Relaxed structures: P42/mnm MgF2(110) on Pn-3m SiC2N4(110)

3 cells of MgF2(110) on 1 of SiC2N4(110), with [1-10] along [001]; the film is strained by +3.4% and +2.4% in the plane and −1.0% along its normal. The learned potential PET-MAD placed the film on the substrate, for up to three pairs of terminations. DFT then relaxed up to 6 Å on each side of the interface, with the rest of the substrate held and the rest of the film rigid, and the same atoms of each slab alone.

The strained slab of P42/mnm MgF2(110) alone (72 F and 36 Mg atoms), relaxed in r2SCAN+rVV10:
108
Lattice="6.6394 0 0 0 9.3895 0 0 0 32" pbc="T T F"
F 4.928 1.981 6.68
F 4.928 5.111 6.68
F 4.928 8.241 6.68
F 0.371 0.416 7.84
F 2.846 0.416 7.838
Mg 4.928 0.416 7.779
F 0.371 3.546 7.839
F 2.846 3.546 7.838
Mg 4.928 3.546 7.779
F 0.371 6.676 7.84
F 2.846 6.676 7.839
Mg 4.928 6.676 7.779
Mg 1.608 1.981 8.025
Mg 1.608 5.111 8.025
Mg 1.608 8.241 8.025
F 4.928 1.981 9.188
F 4.928 5.111 9.188
F 4.928 8.241 9.188
F 1.609 1.981 9.937
F 1.608 5.111 9.937
F 1.609 8.241 9.937
Mg 4.929 1.981 11.143
Mg 4.929 5.111 11.143
Mg 4.929 8.241 11.143
Mg 1.609 0.416 11.213
F 3.618 0.416 11.179
F 6.24 0.416 11.178
Mg 1.609 3.546 11.212
F 3.618 3.546 11.178
F 6.24 3.546 11.178
Mg 1.609 6.676 11.213
F 3.618 6.676 11.178
F 6.24 6.676 11.178
F 1.609 1.981 12.442
F 1.609 5.111 12.442
F 1.609 8.241 12.442
F 4.929 1.982 13.139
F 4.929 5.112 13.139
F 4.929 8.241 13.139
F 0.305 0.422 14.397
F 2.914 0.413 14.397
Mg 4.928 0.417 14.396
Mg 1.61 1.983 14.396
F 2.914 3.543 14.397
Mg 4.928 3.546 14.396
F 0.305 3.552 14.397
Mg 1.61 5.113 14.396
F 0.305 6.682 14.397
F 2.914 6.673 14.397
Mg 4.928 6.676 14.396
Mg 1.61 8.243 14.396
F 4.928 1.981 15.652
F 4.928 5.111 15.652
F 4.928 8.241 15.652
F 1.609 1.982 16.349
F 1.609 5.112 16.349
F 1.609 8.241 16.349
Mg 1.609 0.417 17.606
F 3.625 0.422 17.607
F 6.233 0.413 17.607
Mg 4.929 1.983 17.606
Mg 1.609 3.546 17.606
F 6.233 3.543 17.607
F 3.625 3.552 17.607
Mg 4.929 5.113 17.606
Mg 1.609 6.676 17.606
F 3.625 6.682 17.607
F 6.233 6.673 17.607
Mg 4.929 8.243 17.606
F 1.609 1.981 18.862
F 1.609 5.111 18.862
F 1.609 8.241 18.862
F 4.929 1.982 19.559
F 4.929 5.112 19.559
F 4.929 8.241 19.559
F 0.301 0.417 20.831
F 2.924 0.417 20.833
Mg 4.931 0.417 20.788
F 0.301 3.547 20.831
F 2.924 3.547 20.833
Mg 4.931 3.546 20.788
F 0.301 6.677 20.831
F 2.924 6.676 20.833
Mg 4.931 6.676 20.788
Mg 1.611 1.982 20.862
Mg 1.611 5.112 20.862
Mg 1.611 8.242 20.862
F 4.925 1.981 22.063
F 4.925 5.111 22.063
F 4.925 8.241 22.063
F 1.61 1.981 22.821
F 1.61 5.111 22.821
F 1.61 8.241 22.821
Mg 4.929 1.983 23.972
Mg 4.929 5.113 23.972
Mg 4.929 8.243 23.972
Mg 1.609 0.418 24.213
F 3.69 0.417 24.165
F 6.169 0.418 24.171
Mg 1.609 3.547 24.213
F 3.69 3.547 24.165
F 6.169 3.548 24.171
Mg 1.609 6.677 24.213
F 3.69 6.677 24.165
F 6.169 6.677 24.171
F 1.61 1.982 25.328
F 1.61 5.112 25.328
F 1.61 8.242 25.328
